Relaxed structures: Fm-3m TiN(100) on Imma Zn2SnO4(001) [spinel (100)]

4 cells of TiN(100) on 1 of Zn2SnO4(001), with [01-1] along [100]; the film is strained by +4.2% and +0.0% in the plane and −0.6% along its normal. The learned potential PET-MAD placed the film on the substrate, for up to three pairs of terminations. DFT then relaxed up to 6 Å on each side of the interface, with the rest of the substrate held and the rest of the film rigid, and the same atoms of each slab alone.

The interface (24 N, 48 O, 12 Sn, 24 Ti and 24 Zn atoms), relaxed in r2SCAN+rVV10:
132
Lattice="5.9844 0 0 0 6.236 0 0 0 50.4" pbc="T T F"
Zn 2.978 4.676 6.793
O 5.98 0.123 7.042
O 5.983 2.992 7.043
O 2.989 0.202 7.232
Zn 1.309 1.557 7.185
Zn 4.669 1.558 7.179
O 2.989 2.913 7.23
Zn 5.981 4.676 7.908
Sn 2.992 0.018 9.342
O 1.607 1.558 9.344
O 4.376 1.558 9.345
Sn 2.992 3.098 9.341
O 1.63 4.675 9.268
O 4.353 4.677 9.271
Zn 0.001 1.558 10.542
O 2.992 3.232 11.374
O 2.992 6.123 11.375
Zn 1.496 4.677 11.469
Zn 4.488 4.677 11.469
O 0 3.224 11.596
O 0 6.13 11.596
Zn 2.992 1.559 12.412
Sn 0 0 13.634
O 1.399 1.559 13.639
O 4.585 1.559 13.639
Sn 0 3.118 13.634
O 1.399 4.677 13.628
O 4.585 4.677 13.628
Zn 2.992 4.677 14.855
O 0 0.106 15.672
O 0 3.013 15.672
Zn 1.496 1.559 15.799
Zn 4.488 1.559 15.799
O 2.992 0.106 15.925
O 2.992 3.013 15.925
Zn 0 4.677 16.742
Sn 2.992 0 17.963
O 1.593 1.559 17.958
O 4.391 1.559 17.958
Sn 2.992 3.118 17.963
O 1.593 4.677 17.969
O 4.391 4.677 17.969
Zn 0 1.559 19.185
O 2.992 3.224 20.001
O 2.992 6.13 20.001
Zn 1.496 4.677 20.128
Zn 4.488 4.677 20.128
O 0 3.224 20.255
O 0 6.13 20.255
Zn 2.992 1.559 21.071
Sn 0 0 22.293
O 1.399 1.559 22.299
O 4.585 1.559 22.299
Sn 0 3.118 22.293
O 1.399 4.677 22.288
O 4.585 4.677 22.288
Zn 2.992 4.677 23.515
O 0 0.106 24.331
O 0 3.013 24.331
Zn 1.496 1.559 24.458
Zn 4.488 1.559 24.458
O 2.992 0.106 24.585
O 2.992 3.013 24.585
Zn 0 4.677 25.401
O 1.603 1.559 26.618
O 4.383 1.559 26.618
Sn 2.993 3.121 26.616
O 1.594 4.677 26.647
O 4.391 4.677 26.647
Sn 2.993 6.234 26.616
Zn 0.001 1.559 27.79
O 2.993 3.22 28.669
O 2.993 6.134 28.669
Zn 1.516 4.677 28.79
Zn 4.47 4.677 28.791
O 0.001 3.22 28.886
O 0.001 6.135 28.886
Zn 2.995 1.559 29.73
Sn 0.003 0.01 30.894
Sn 0.003 3.109 30.894
O 1.407 1.56 30.993
O 4.583 1.559 30.993
O 1.365 4.677 30.999
O 4.625 4.677 30.999
N 0.003 0.017 33.049
N 0.003 3.102 33.049
N 2.995 0.003 33.09
N 2.995 3.116 33.09
Ti 1.618 4.678 33.135
Ti 4.372 4.678 33.135
Ti 1.61 1.56 33.175
Ti 4.38 1.56 33.175
N 1.498 1.56 35.181
N 4.493 1.56 35.181
Ti 0.003 3.124 35.185
Ti 2.995 3.125 35.215
N 1.497 4.678 35.166
N 4.494 4.678 35.166
Ti 0.003 6.232 35.185
Ti 2.995 6.229 35.215
N 0.003 0 37.279
N 2.996 0 37.305
Ti 1.494 1.56 37.251
Ti 4.497 1.56 37.251
N 0.003 3.12 37.279
N 2.996 3.12 37.305
Ti 1.494 4.678 37.251
Ti 4.497 4.678 37.251
Ti 0.003 0.001 39.382
Ti 2.995 0.001 39.382
N 1.501 1.56 39.358
N 4.493 1.56 39.358
Ti 0.003 3.119 39.382
Ti 2.995 3.119 39.382
N 1.501 4.678 39.358
N 4.493 4.678 39.358
N 0.005 0 41.47
N 2.997 0 41.47
Ti 1.5 1.559 41.451
Ti 4.492 1.559 41.451
N 0.005 3.118 41.47
N 2.997 3.118 41.47
Ti 1.5 4.676 41.451
Ti 4.492 4.676 41.451
Ti 0.005 3.117 43.431
Ti 2.997 3.117 43.431
Ti 0.005 6.235 43.431
Ti 2.997 6.235 43.431
N 1.503 1.56 43.591
N 4.495 1.56 43.591
N 1.503 4.678 43.591
N 4.495 4.678 43.591

The strained slab of Fm-3m TiN(100) alone (24 N and 24 Ti atoms), relaxed in r2SCAN+rVV10:
48
Lattice="5.9844 0 0 0 6.236 0 0 0 24" pbc="T T F"
N 1.634 1.561 6.738
N 4.626 1.562 6.738
N 1.634 4.679 6.738
N 4.626 4.679 6.738
Ti 0.137 0.003 6.891
Ti 3.129 0.001 6.891
Ti 0.138 3.12 6.891
Ti 3.13 3.12 6.891
N 0.137 0.002 8.85
N 3.13 0.002 8.85
N 0.138 3.12 8.85
N 3.13 3.12 8.85
Ti 1.633 1.561 8.883
Ti 4.626 1.561 8.883
Ti 1.633 4.679 8.883
Ti 4.626 4.68 8.883
Ti 0.138 0.003 10.935
Ti 3.13 0.002 10.935
Ti 0.138 3.12 10.935
Ti 3.13 3.12 10.935
N 1.634 1.561 10.977
N 4.626 1.561 10.977
N 1.634 4.679 10.977
N 4.626 4.679 10.977
N 0.139 0.002 13.036
N 3.131 0.002 13.036
N 0.139 3.12 13.036
N 3.131 3.12 13.036
Ti 1.633 1.562 13.061
Ti 4.625 1.562 13.061
Ti 1.633 4.68 13.061
Ti 4.625 4.68 13.061
Ti 0.138 0.001 15.13
Ti 3.13 0.001 15.13
N 1.635 1.561 15.149
N 4.627 1.561 15.149
Ti 0.138 3.119 15.13
Ti 3.13 3.119 15.13
N 1.635 4.679 15.149
N 4.627 4.679 15.149
Ti 1.635 1.56 17.11
Ti 4.627 1.56 17.11
Ti 1.635 4.678 17.11
Ti 4.627 4.678 17.11
N 0.141 0.003 17.27
N 3.133 0.003 17.27
N 0.141 3.121 17.27
N 3.133 3.121 17.27

The interface (24 N, 48 O, 12 Sn, 24 Ti and 24 Zn atoms), relaxed in r2SCAN+rVV10:
132
Lattice="5.9844 0 0 0 6.236 0 0 0 50.4" pbc="T T F"
O 1.336 4.676 6.93
O 4.644 4.676 6.926
O 1.316 1.557 6.992
O 4.663 1.557 6.991
Sn 5.982 3.121 7.139
Sn 5.983 6.23 7.138
Zn 2.992 4.674 8.107
O 5.979 0.104 9.145
Zn 1.52 1.557 9.138
Zn 4.455 1.558 9.133
O 5.981 3.012 9.145
O 2.989 0.082 9.26
O 2.988 3.032 9.261
Zn -0.001 4.676 10.171
O 1.601 1.558 11.305
O 4.383 1.558 11.307
Sn 2.993 3.117 11.311
Sn 2.992 6.235 11.311
O 1.602 4.675 11.351
O 4.38 4.677 11.351
Zn 0 1.559 12.535
O 2.992 3.224 13.351
O 2.992 6.13 13.351
Zn 1.496 4.677 13.478
Zn 4.488 4.677 13.478
O 0 3.224 13.605
O 0 6.13 13.605
Zn 2.992 1.559 14.421
Sn 0 0 15.643
O 1.399 1.559 15.648
O 4.585 1.559 15.648
Sn 0 3.118 15.643
O 1.399 4.677 15.637
O 4.585 4.677 15.637
Zn 2.992 4.677 16.864
O 0 0.106 17.681
O 0 3.013 17.681
Zn 1.496 1.559 17.808
Zn 4.488 1.559 17.808
O 2.992 0.106 17.934
O 2.992 3.013 17.934
Zn 0 4.677 18.75
Sn 2.992 0 19.972
O 1.593 1.559 19.967
O 4.391 1.559 19.967
Sn 2.992 3.118 19.972
O 1.593 4.677 19.978
O 4.391 4.677 19.978
Zn 0 1.559 21.194
O 2.992 3.224 22.01
O 2.992 6.13 22.01
Zn 1.496 4.677 22.137
Zn 4.488 4.677 22.137
O 0 3.224 22.264
O 0 6.13 22.264
Zn 2.992 1.559 23.08
Sn 0 0 24.302
O 1.399 1.559 24.308
O 4.585 1.559 24.308
Sn 0 3.118 24.302
O 1.399 4.677 24.296
O 4.585 4.677 24.296
Zn 2.992 4.677 25.524
O 0.012 0.118 26.36
Zn 1.515 1.559 26.413
Zn 4.486 1.559 26.43
O 0.013 3 26.36
O 2.976 0.109 26.613
O 2.976 3.009 26.613
Zn 0.035 4.677 27.394
O 4.36 1.56 28.586
Sn 3.013 3.147 28.633
Sn 3.013 6.208 28.633
O 1.613 4.678 28.68
O 4.438 4.678 28.684
O 1.649 1.56 28.867
Zn 5.75 1.56 29.877
O 3.078 3.24 30.729
O 3.078 6.115 30.729
Zn 4.712 4.678 30.794
O 0.132 3.157 30.942
Zn 1.511 4.678 30.862
O 0.132 6.198 30.942
Zn 2.029 1.56 31.017
Ti 0.092 0.049 32.995
N 1.641 1.56 32.966
N 4.619 1.56 32.992
Ti 0.092 3.071 32.994
N 1.654 4.678 32.994
N 4.622 4.678 32.957
Ti 3.184 3.13 33.063
Ti 3.184 6.226 33.063
N 0.144 0.005 35.055
Ti 1.639 1.56 35.082
Ti 4.637 1.56 35.097
N 0.144 3.115 35.055
N 3.136 3.122 35.059
Ti 1.625 4.678 35.069
Ti 4.639 4.678 35.088
N 3.136 6.234 35.059
Ti 0.146 -0.001 37.141
Ti 3.133 0 37.136
Ti 0.147 3.12 37.141
Ti 3.132 3.12 37.136
N 1.638 1.56 37.178
N 4.633 1.56 37.187
N 1.638 4.678 37.175
N 4.633 4.678 37.182
N 0.145 0.001 39.245
N 3.137 0.001 39.245
N 0.145 3.119 39.245
N 3.137 3.119 39.245
Ti 1.638 1.561 39.269
Ti 4.631 1.561 39.269
Ti 1.638 4.679 39.269
Ti 4.631 4.679 39.269
Ti 0.143 0 41.338
Ti 3.136 0 41.338
Ti 0.143 3.118 41.338
Ti 3.136 3.118 41.338
N 1.641 1.559 41.358
N 4.633 1.559 41.358
N 1.641 4.677 41.358
N 4.633 4.677 41.358
Ti 1.641 1.558 43.318
Ti 4.633 1.558 43.318
Ti 1.641 4.676 43.318
Ti 4.633 4.676 43.318
N 0.147 0.002 43.479
N 3.139 0.002 43.479
N 0.147 3.12 43.479
N 3.139 3.12 43.479
